Relaxed surfaces of In4Te3 (Pnnm)

Miller indices refer to the conventional cell with roughly a = 12.8 Å, b = 15.6 Å, c = 4.4 Å. A slab's termination, or an adsorbate's site, needn't be the most stable one. Unless it was free, the lattice is the bulk crystal's, which may come from another functional.

A (010) slab (16 In and 12 Te atoms), relaxed in r2SCAN+rVV10:
28
Lattice="4.4544 0 0 0 12.8379 0 0 0 32.4399" pbc="T T F"
Te 2.227 1.781 7.237
In 2.227 4.842 7.49
In 0 1.827 8.993
Te 0 4.63 9.879
In 0 0.456 11.409
Te 0 8.352 11.668
In 2.227 4.579 11.823
Te 2.227 1.877 12.734
In 0 10.888 12.883
In 2.227 7.095 13.084
Te 2.227 11.073 14.743
Te 0 4.565 15.053
In 0 1.416 15.182
In 2.227 8.266 15.609
In 2.227 4.572 16.831
In 0 11.422 17.258
Te 0 8.273 17.386
Te 2.227 1.764 17.697
In 2.227 5.743 19.356
In 0 1.95 19.556
Te 2.227 10.961 19.706
In 2.227 8.259 20.617
Te 0 4.486 20.771
In 0 12.382 21.03
Te 0 8.207 22.561
In 0 11.011 23.447
In 2.227 7.995 24.95
Te 2.227 11.057 25.203

A (120) slab (32 In and 24 Te atoms), relaxed in r2SCAN+rVV10 with the first 20 atoms held:
56
Lattice="4.4544 0 0 0 30.1024 0 0 0 27.8018" pbc="T T F"
Te 2.227 17.052 11.674
Te 2.227 21.14 11.816
In 2.227 27.959 12.211
In 0 1.462 12.422
In 2.227 23.914 12.384
Te 0 13.316 12.556
In 2.227 10.524 12.86
Te 0 8.559 13.328
In 0 19.544 13.665
Te 2.227 0.51 13.931
Te 2.227 4.986 13.871
In 0 16.055 14.137
Te 0 27.039 14.474
In 2.227 25.074 14.942
Te 0 22.282 15.245
In 0 4.034 15.38
In 2.227 11.684 15.418
In 2.227 7.64 15.591
Te 2.227 14.458 15.986
Te 2.227 18.546 16.128
Te 2.227 24.138 7.175
Te 0 15.946 7.622
In 0 5.184 7.858
In 2.227 0.327 8.394
Te 0 11.575 8.395
In 2.227 14.19 8.461
In 0 23.133 8.57
In 2.227 26.796 9.115
Te 2.227 3.364 9.288
Te 2.227 7.74 9.398
In 0 17.75 9.865
In 0 20.639 9.875
In 2.227 10.607 9.989
Te 0 29.554 10.358
Te 0 24.966 10.849
In 0 6.855 11.053
In 0 4.011 11.247
In 2.227 14.254 11.178
In 0 1.485 16.555
In 2.227 21.344 16.624
In 0 28.744 16.749
Te 0 10.633 16.953
Te 0 6.044 17.444
In 2.227 24.991 17.812
In 0 14.959 17.927
In 0 17.849 17.937
Te 2.227 27.858 18.404
Te 2.227 2.132 18.514
In 2.227 8.803 18.687
In 0 12.465 19.232
In 2.227 21.408 19.341
In 2.227 5.169 19.408
Te 0 24.024 19.407
In 0 0.312 19.944
Te 0 19.652 20.18
Te 2.227 11.46 20.627

A (101) slab (48 In and 36 Te atoms), relaxed in r2SCAN+rVV10:
84
Lattice="13.5888 0 0 0 15.7131 0 0 0 25.8099" pbc="T T F"
Te 7.742 3.345 7.018
Te 0.948 4.512 7.018
Te 1.131 9.302 7.021
Te 7.925 14.268 7.021
Te 8.06 8.691 7.125
Te 1.266 14.879 7.125
In 6.02 10.175 8.41
In 12.815 13.395 8.41
In 10.005 3.772 8.532
In 3.211 4.085 8.532
In 3.425 9.196 8.598
In 10.745 9.156 8.551
In 3.95 14.414 8.551
In 10.219 14.373 8.598
In 12.733 3.152 8.748
In 5.939 4.705 8.748
In 6.75 0.884 8.793
In 13.544 6.972 8.793
In 0.304 10.941 9.177
In 7.098 12.629 9.177
In 0.468 0.794 9.301
In 7.263 7.063 9.301
Te 9.659 1.026 10.208
Te 2.865 6.831 10.208
Te 2.898 11.777 10.172
Te 9.692 11.793 10.172
Te 3.01 1.73 10.257
Te 9.804 6.127 10.257
Te 6.542 9.056 11.267
Te 13.337 14.514 11.267
Te 6.319 3.424 11.396
Te 13.113 4.433 11.396
Te 13.041 9.256 11.394
Te 6.247 14.314 11.394
In 1.975 3.42 12.402
In 8.769 4.437 12.402
In 2.051 8.41 12.44
In 9.452 9.049 12.411
In 2.658 14.52 12.411
In 8.845 15.16 12.44
In 11.065 2.897 12.913
In 4.27 4.959 12.913
In 3.478 10.754 12.897
In 10.272 12.816 12.897
In 12.492 0.553 13.37
In 5.091 1.193 13.399
In 11.885 6.664 13.399
In 5.698 7.303 13.37
In 12.568 11.277 13.408
In 5.773 12.293 13.408
Te 1.502 1.399 14.415
Te 8.296 6.457 14.415
Te 8.224 11.281 14.414
Te 1.43 12.289 14.414
Te 8 1.199 14.543
Te 1.206 6.658 14.543
Te 4.851 3.937 15.638
Te 11.645 3.92 15.638
Te 4.883 8.883 15.602
Te 11.533 9.586 15.553
Te 4.739 13.983 15.553
Te 11.678 14.687 15.602
In 0.486 8.65 16.509
In 7.28 14.919 16.509
In 0.65 3.084 16.633
In 7.444 4.772 16.633
In 7.793 8.741 17.017
In 0.998 14.829 17.017
In 1.809 11.008 17.062
In 8.604 12.562 17.062
In 11.118 1.34 17.212
In 4.324 6.517 17.212
In 3.798 1.299 17.258
In 10.592 6.557 17.258
In 4.537 11.628 17.278
In 11.332 11.942 17.278
In 8.522 2.318 17.4
In 1.728 5.538 17.4
Te 6.482 0.835 18.685
Te 13.277 7.022 18.685
Te 13.412 1.445 18.789
Te 6.617 6.412 18.789
Te 6.8 11.201 18.792
Te 0.006 12.368 18.792

A (011) slab (48 In and 36 Te atoms), relaxed in r2SCAN+rVV10 with the first 28 atoms held:
84
Lattice="12.8379 0 0 0 16.3323 0 0 0 26.5899" pbc="T T F"
In 11.473 7.414 11.455
Te 8.312 7.492 11.478
In 7.784 15.58 11.455
Te 10.945 15.658 11.478
In 4.424 1.421 12.072
In 1.995 9.587 12.072
Te 1.762 2.348 12.334
Te 4.657 10.514 12.334
In 6.749 2.937 12.501
In 12.508 11.103 12.501
Te 11.038 4.284 12.883
Te 8.219 12.45 12.883
In 8.288 5.169 13.134
In 10.969 13.335 13.134
In 4.55 6.304 13.456
In 1.869 14.47 13.456
Te 1.8 7.189 13.707
Te 4.619 15.355 13.707
In 0.33 0.37 14.089
In 6.089 8.536 14.089
Te 8.181 0.959 14.256
Te 11.076 9.125 14.256
In 10.843 1.886 14.518
In 8.414 10.052 14.518
Te 4.526 3.981 15.112
In 1.365 4.059 15.134
Te 1.893 12.147 15.112
In 5.054 12.225 15.134
Te 11.097 0.421 6.839
Te 8.16 8.587 6.839
In 7.975 0.526 7.277
In 11.282 8.692 7.277
Te 1.662 3.754 7.62
Te 4.757 11.92 7.62
In 4.209 2.94 8.285
In 2.21 11.106 8.285
Te 11.066 5.745 8.508
Te 8.191 13.912 8.508
In 12.678 1.816 8.706
In 6.591 4.412 8.71
In 8.397 6.551 8.748
In 6.579 9.982 8.706
In 12.666 12.578 8.71
In 10.86 14.718 8.748
Te 4.413 0.313 9.381
Te 2.006 8.479 9.381
Te 8.186 2.295 9.943
Te 11.07 10.461 9.943
In 1.575 0.128 10.091
In 4.844 8.294 10.091
In 10.86 3.35 10.18
In 8.397 11.516 10.18
In 1.273 5.162 10.463
In 5.146 13.329 10.463
Te 4.548 5.436 10.747
Te 1.871 13.602 10.747
Te 8.29 6.037 15.843
Te 10.967 14.203 15.843
In 11.565 6.31 16.127
In 7.692 14.477 16.127
In 1.978 8.123 16.41
In 4.441 16.289 16.41
In 7.994 3.179 16.499
In 11.263 11.345 16.499
Te 1.767 1.012 16.647
Te 4.651 9.178 16.647
Te 10.832 2.994 17.209
Te 8.425 11.16 17.209
In 4.441 4.922 17.842
In 1.978 13.088 17.842
In 6.259 1.491 17.884
In 6.247 7.061 17.88
In 0.16 9.657 17.884
In 0.172 15.227 17.88
Te 1.772 5.727 18.081
Te 4.647 13.894 18.081
In 10.628 0.367 18.305
In 8.629 8.533 18.305
Te 11.176 7.719 18.97
Te 8.081 15.886 18.97
In 1.556 2.781 19.313
In 4.863 10.947 19.313
Te 4.678 2.886 19.751
Te 1.741 11.052 19.751

A (010) slab (32 In and 24 Te atoms), relaxed in r2SCAN+rVV10 with the first 30 atoms held:
56
Lattice="4.4544 0 0 0 12.8379 0 0 0 48.153" pbc="T T F"
In 2.227 8.288 15.63
In 2.227 4.55 16.81
In 0 11.473 17.332
Te 0 8.312 17.413
Te 2.227 1.8 17.73
In 2.227 6.089 19.13
In 0 1.995 19.591
Te 2.227 11.076 19.742
Te 0 4.657 20.554
In 2.227 8.414 20.706
In 0 12.508 21.167
Te 0 8.219 22.567
Te 2.227 1.893 22.883
In 2.227 5.054 22.964
In 0 10.969 23.487
In 0 1.869 24.666
In 2.227 7.784 25.189
Te 2.227 10.945 25.27
Te 0 4.619 25.586
In 0 0.33 26.986
In 2.227 4.424 27.447
Te 0 8.181 27.599
Te 2.227 1.762 28.411
In 0 10.843 28.562
In 2.227 6.749 29.023
Te 2.227 11.038 30.423
Te 0 4.526 30.74
In 0 1.365 30.821
In 2.227 8.288 31.343
In 2.227 4.55 32.523
Te 2.227 1.786 7.267
In 2.227 4.845 7.528
In 0 1.825 9.023
Te 0 4.623 9.917
In 0 0.443 11.432
Te 0 8.342 11.705
In 2.227 4.573 11.86
Te 2.227 1.868 12.758
In 0 10.882 12.915
In 2.227 7.086 13.118
Te 2.227 11.087 14.77
Te 0 4.557 15.04
In 0 1.403 15.194
In 0 11.435 32.959
Te 0 8.281 33.113
Te 2.227 1.751 33.383
In 2.227 5.752 35.035
In 0 1.956 35.238
Te 2.227 10.97 35.395
In 2.227 8.265 36.293
Te 0 4.496 36.448
In 0 12.395 36.721
Te 0 8.215 38.236
In 0 11.013 39.13
In 2.227 7.993 40.625
Te 2.227 11.052 40.886
